Relaxed point defects in Ga2GeTe (I-42d)

Each is one defect in a periodic cell, named by the atoms that it adds and removes. Nearby atoms may have rearranged, and its site needn't be the most stable one. Unless it was free, the lattice is the bulk crystal's, which may come from another functional.

One Ga vacancy (Ga31Ge16Te16), relaxed in r2SCAN+rVV10:
63
Lattice="-11.8686 0 0 0 -11.8686 0 17.8028 17.8028 11.8788" pbc="T T T"
Te -8.93 -2.915 0.035
Te -2.902 -2.918 0.025
Ge -5.972 -0.011 0.008
Te -8.962 -8.942 0.075
Ge -0.037 0.463 0.441
Ga -1.206 -7.514 1.376
Ga -7.183 -7.441 1.405
Ga -4.651 -4.451 1.485
Ga 1.19 -4.451 1.485
Ga -4.765 1.484 1.485
Ga -7.183 -1.46 1.564
Ga -1.206 -1.387 1.593
Ge -0.037 2.504 2.529
Te -2.902 -5.983 2.945
Te 2.939 -5.987 2.934
Te 2.907 0.04 2.895
Ge -5.942 -3.015 2.971
Ge 0.02 -2.957 3.007
Te -3.085 -0.046 3.028
Ge -5.972 2.979 2.962
Ga 1.507 3.85 4.133
Ga 4.436 -4.244 4.45
Ga 1.582 -1.723 4.419
Ga 4.445 1.634 4.406
Ga -1.489 1.696 4.367
Ga -4.443 4.174 4.428
Ga -1.442 -4.238 4.483
Ga -4.505 -1.809 4.513
Te 0.046 5.785 5.844
Te 0.008 -0.021 5.904
Ge 2.978 2.917 5.876
Ge -2.927 2.98 5.912
Te 5.952 5.916 5.941
Ge 2.98 8.874 5.943
Te 5.943 -0.002 5.989
Ge 8.911 8.863 5.952
Ga 1.73 1.478 7.384
Ga 4.181 4.427 7.404
Ga 10.116 4.474 7.444
Ga 1.754 7.357 7.395
Ga 4.184 10.373 7.443
Ga 10.119 10.397 7.406
Ga 7.689 1.544 7.453
Ga 7.665 7.423 7.465
Te 11.886 2.986 8.907
Ge 3.007 5.922 8.936
Te 5.943 8.923 8.944
Te 11.877 8.903 8.86
Ge 2.977 11.907 8.896
Ge 8.914 11.896 8.905
Te 5.98 3.117 9.005
Ge 8.912 5.984 8.973
Ga 13.298 10.71 10.336
Ga 13.359 4.727 10.421
Ga 10.379 7.268 10.442
Ga 7.516 10.625 10.43
Ga 4.492 13.139 10.365
Ga 10.37 13.145 10.399
Ga 4.445 7.205 10.481
Ga 7.441 5.052 10.716
Te 14.718 8.947 11.821
Ge 5.954 11.859 11.841
Ge 11.861 11.916 11.877
